Relaxed structures: P-3m1 MgI2(0001) on P21/c Bi2O3(10-1)

4 cells of MgI2(0001) on 1 of Bi2O3(10-1), with [1-100] along [101]; the film is strained by +4.1% and −3.0% in the plane and −0.1% along its normal. The learned potential PET-MAD placed the film on the substrate, for up to three pairs of terminations. DFT then relaxed up to 6 Å on each side of the interface, with the rest of the substrate held and the rest of the film rigid, and the same atoms of each slab alone.

The interface (28 Bi, 24 I, 12 Mg and 42 O atoms), relaxed in r2SCAN+rVV10:
106
Lattice="7.495 0 0 0 8.0576 0 0 0 51.84" pbc="T T F"
O 7.407 3.695 6.596
Bi 5.25 4.451 6.714
Bi 0.958 5.331 7.298
O 3.081 4.641 7.514
O 6.172 6.117 7.624
O 5.322 3.447 8.532
O 2.1 1.764 8.682
Bi 7.366 2.294 8.744
O 0.859 4.277 9.14
Bi 2.692 7.829 9.244
O 4.935 0.303 9.386
Bi 3.198 3.637 9.415
Bi 5.94 6.569 9.833
O 0.506 7.623 10.058
O 3.741 5.732 10.317
O 7.144 2.383 10.945
O 2.878 0.344 11.289
Bi 4.772 1.503 11.497
Bi 0.093 4.375 11.915
O 2.3 3.798 12.022
O 5.903 7.82 11.973
Bi 0.613 0.349 12.064
Bi 3.442 5.536 12.493
O 5.35 4.414 12.746
O 1.083 6.437 12.966
O 4.515 1.62 13.716
O 0.249 3.644 13.936
Bi 2.156 2.522 14.189
O 3.281 4.286 14.641
Bi 5.028 7.688 14.611
O 7.239 0.257 14.73
Bi 5.492 3.659 14.761
Bi 0.869 6.55 15.183
O 2.776 7.673 15.435
O 6.005 5.649 15.655
O 1.942 2.409 16.406
O 5.17 0.385 16.626
Bi 7.078 1.507 16.878
Bi 2.455 4.399 17.301
O 0.707 7.8 17.331
O 4.665 3.772 17.42
Bi 2.918 0.37 17.45
Bi 5.79 5.536 17.873
O 0.203 4.414 18.125
O 3.431 6.437 18.345
O 6.863 1.62 19.096
O 2.597 3.644 19.316
Bi 4.504 2.522 19.568
O 5.644 4.268 20.028
Bi 7.341 7.715 20
O 2.045 0.235 20.079
Bi 0.352 3.687 20.151
Bi 3.178 6.551 20.558
O 5.057 7.714 20.783
O 0.794 5.671 21.119
O 4.229 2.328 21.74
O 7.441 0.445 22.007
Bi 2.018 1.496 22.216
Bi 4.787 4.434 22.62
O 3.004 7.756 22.671
Bi 5.248 0.231 22.821
O 7.101 3.782 22.895
Bi 0.6 5.786 23.313
O 5.85 6.302 23.38
O 2.633 4.646 23.496
O 1.809 1.963 24.415
O 4.891 3.436 24.523
Bi 7.005 2.728 24.739
Bi 2.729 3.637 25.304
O 0.529 4.383 25.419
I 1.551 1.79 28.326
I 5.343 3.819 28.296
I 1.591 5.858 28.3
I 5.327 7.853 28.26
Mg 6.592 5.846 29.937
Mg 6.548 1.796 29.98
Mg 2.817 3.833 29.966
Mg 2.84 7.827 29.964
I 4.065 1.801 31.62
I 0.328 3.825 31.621
I 4.099 5.828 31.621
I 0.32 7.847 31.629
I 1.649 1.801 35.156
I 5.396 3.815 35.156
I 1.649 5.83 35.156
I 5.396 7.844 35.156
Mg 6.638 1.802 36.817
Mg 2.89 3.816 36.817
Mg 6.638 5.831 36.817
Mg 2.89 7.845 36.817
I 4.13 1.801 38.478
I 0.382 3.815 38.478
I 4.13 5.829 38.478
I 0.382 7.844 38.478
I 1.682 1.795 41.996
I 5.429 3.809 41.996
I 1.682 5.824 41.996
I 5.429 7.838 41.996
Mg 6.672 1.796 43.65
Mg 2.924 3.811 43.65
Mg 6.672 5.825 43.65
Mg 2.924 7.839 43.65
I 4.168 1.795 45.297
I 0.421 3.81 45.297
I 4.168 5.824 45.297
I 0.421 7.839 45.297

The strained slab of P-3m1 MgI2(0001) alone (24 I and 12 Mg atoms), relaxed in r2SCAN+rVV10:
36
Lattice="7.495 0 0 0 8.0576 0 0 0 30.24" pbc="T T F"
I 1.584 1.8 6.642
I 5.334 3.814 6.642
I 1.585 5.827 6.64
I 5.332 7.844 6.64
Mg 6.577 1.798 8.293
Mg 2.829 3.814 8.292
Mg 6.577 5.829 8.291
Mg 2.829 7.843 8.292
I 4.072 1.8 9.948
I 0.326 3.814 9.949
I 4.071 5.827 9.949
I 0.327 7.841 9.951
I 1.638 1.801 13.459
I 5.385 3.815 13.459
I 1.638 5.83 13.459
I 5.385 7.844 13.459
Mg 6.627 1.802 15.12
Mg 2.879 3.816 15.12
Mg 6.627 5.83 15.12
Mg 2.879 7.845 15.12
I 4.119 1.8 16.781
I 0.371 3.815 16.781
I 4.119 5.829 16.781
I 0.371 7.844 16.781
I 1.671 1.795 20.299
I 5.418 3.809 20.299
I 1.671 5.824 20.299
I 5.418 7.838 20.299
Mg 6.661 1.796 21.953
Mg 2.913 3.81 21.953
Mg 6.661 5.825 21.953
Mg 2.913 7.839 21.953
I 4.157 1.795 23.6
I 0.41 3.81 23.6
I 4.157 5.824 23.6
I 0.41 7.838 23.6
